Relaxed structures: Fm-3m Ir(111) on Fm-3m Pd(111)

7 cells of Ir(111) on 7 of Pd(111), with [1-32] along [2-31]; the film is strained by +1.7% and +1.7% in the plane and −0.7% along its normal. The learned potential PET-MAD placed the film on the substrate, for up to three pairs of terminations. DFT then relaxed up to 6 Å on each side of the interface, with the rest of the substrate held and the rest of the film rigid, and the same atoms of each slab alone.

The interface (Ir42Pd42), relaxed in r2SCAN+rVV10:
84
Lattice="-1.3779 7.1597 0 -5.5115 -4.7731 0 0 0 38.4" pbc="T T F"
Pd -5.509 -1.591 6.983
Pd -2.753 -1.591 6.983
Pd -4.131 0.795 6.983
Pd -1.375 0.795 6.983
Pd -5.509 3.182 6.983
Pd -2.753 3.182 6.983
Pd -1.375 5.568 6.983
Pd -5.511 -3.185 9.238
Pd -4.133 -0.799 9.238
Pd -1.377 -0.799 9.238
Pd -5.51 1.588 9.238
Pd -2.755 1.588 9.238
Pd -4.133 3.975 9.238
Pd -1.377 3.975 9.238
Pd -4.134 -2.387 11.466
Pd -5.511 0 11.466
Pd -2.756 0 11.466
Pd 0 0 11.466
Pd -4.134 2.387 11.466
Pd -1.378 2.387 11.466
Pd -2.756 4.773 11.466
Pd -5.507 -1.595 13.711
Pd -2.757 -1.592 13.694
Pd -4.132 0.803 13.703
Pd -1.382 0.796 13.711
Pd -5.52 3.177 13.701
Pd -2.751 3.184 13.709
Pd -1.374 5.561 13.701
Pd -4.122 -0.777 15.94
Pd -1.373 -0.8 15.93
Pd -4.141 3.971 15.922
Pd -5.529 -3.189 15.966
Pd -5.519 1.585 15.961
Pd -2.752 1.612 15.971
Pd -1.352 3.963 15.968
Pd -4.133 -2.37 18.142
Pd -2.761 4.764 18.141
Pd -2.714 -0.004 18.183
Pd -6.877 2.387 18.226
Pd -4.173 2.381 18.216
Pd -5.494 0.002 18.26
Pd -1.403 2.397 18.306
Ir -0.987 0.877 20.537
Ir -5.686 1.57 20.529
Ir -3.913 -2.871 20.599
Ir -6.08 -1.17 20.571
Ir -3.549 -0.148 20.59
Ir -3.102 2.606 20.565
Ir -2.75 5.323 20.599
Ir -5.5 -2.646 22.712
Ir -2.944 -1.613 22.716
Ir -5.113 0.098 22.717
Ir -2.547 1.11 22.712
Ir -4.704 2.804 22.71
Ir -2.147 3.847 22.718
Ir -1.747 6.574 22.709
Ir -4.908 -4.113 24.916
Ir -4.52 -1.387 24.912
Ir -1.955 -0.36 24.909
Ir -4.121 1.342 24.922
Ir -1.565 2.364 24.908
Ir -3.727 4.069 24.909
Ir -1.169 5.095 24.923
Ir -3.921 -2.867 27.12
Ir -6.086 -1.163 27.12
Ir -3.528 -0.14 27.12
Ir -0.969 0.883 27.12
Ir -5.693 1.565 27.12
Ir -3.134 2.588 27.12
Ir -2.74 5.315 27.12
Ir -5.494 -2.639 29.307
Ir -2.935 -1.616 29.307
Ir -5.101 0.089 29.307
Ir -2.542 1.112 29.307
Ir -4.707 2.816 29.307
Ir -2.148 3.839 29.307
Ir -1.754 6.566 29.307
Ir -4.904 -4.118 31.444
Ir -4.51 -1.391 31.444
Ir -1.951 -0.368 31.444
Ir -4.116 1.337 31.444
Ir -1.557 2.36 31.444
Ir -3.722 4.064 31.444
Ir -1.163 5.087 31.444

The strained slab of Fm-3m Ir(111) alone (Ir42), relaxed in r2SCAN+rVV10:
42
Lattice="-1.3779 7.1597 0 -5.5115 -4.7731 0 0 0 24" pbc="T T F"
Ir -3.927 -2.866 6.577
Ir -6.092 -1.161 6.577
Ir -3.533 -0.138 6.577
Ir -0.974 0.885 6.577
Ir -5.698 1.567 6.577
Ir -3.139 2.589 6.578
Ir -2.745 5.317 6.577
Ir -5.501 -2.635 8.718
Ir -2.942 -1.612 8.718
Ir -5.107 0.092 8.718
Ir -2.548 1.115 8.718
Ir -4.713 2.82 8.718
Ir -2.154 3.843 8.718
Ir -1.761 6.57 8.718
Ir -4.915 -4.112 10.903
Ir -4.521 -1.384 10.903
Ir -1.962 -0.361 10.903
Ir -4.127 1.344 10.903
Ir -1.568 2.366 10.903
Ir -3.733 4.071 10.903
Ir -1.174 5.094 10.903
Ir -3.926 -2.864 13.113
Ir -6.091 -1.159 13.113
Ir -3.532 -0.136 13.113
Ir -0.973 0.887 13.113
Ir -5.697 1.569 13.113
Ir -3.138 2.591 13.113
Ir -2.745 5.319 13.113
Ir -5.499 -2.635 15.299
Ir -2.94 -1.612 15.299
Ir -5.105 0.092 15.299
Ir -2.546 1.115 15.299
Ir -4.711 2.82 15.299
Ir -2.152 3.843 15.299
Ir -1.759 6.57 15.299
Ir -4.908 -4.114 17.436
Ir -4.514 -1.387 17.436
Ir -1.955 -0.364 17.436
Ir -4.12 1.341 17.436
Ir -1.562 2.363 17.436
Ir -3.727 4.068 17.436
Ir -1.168 5.091 17.436
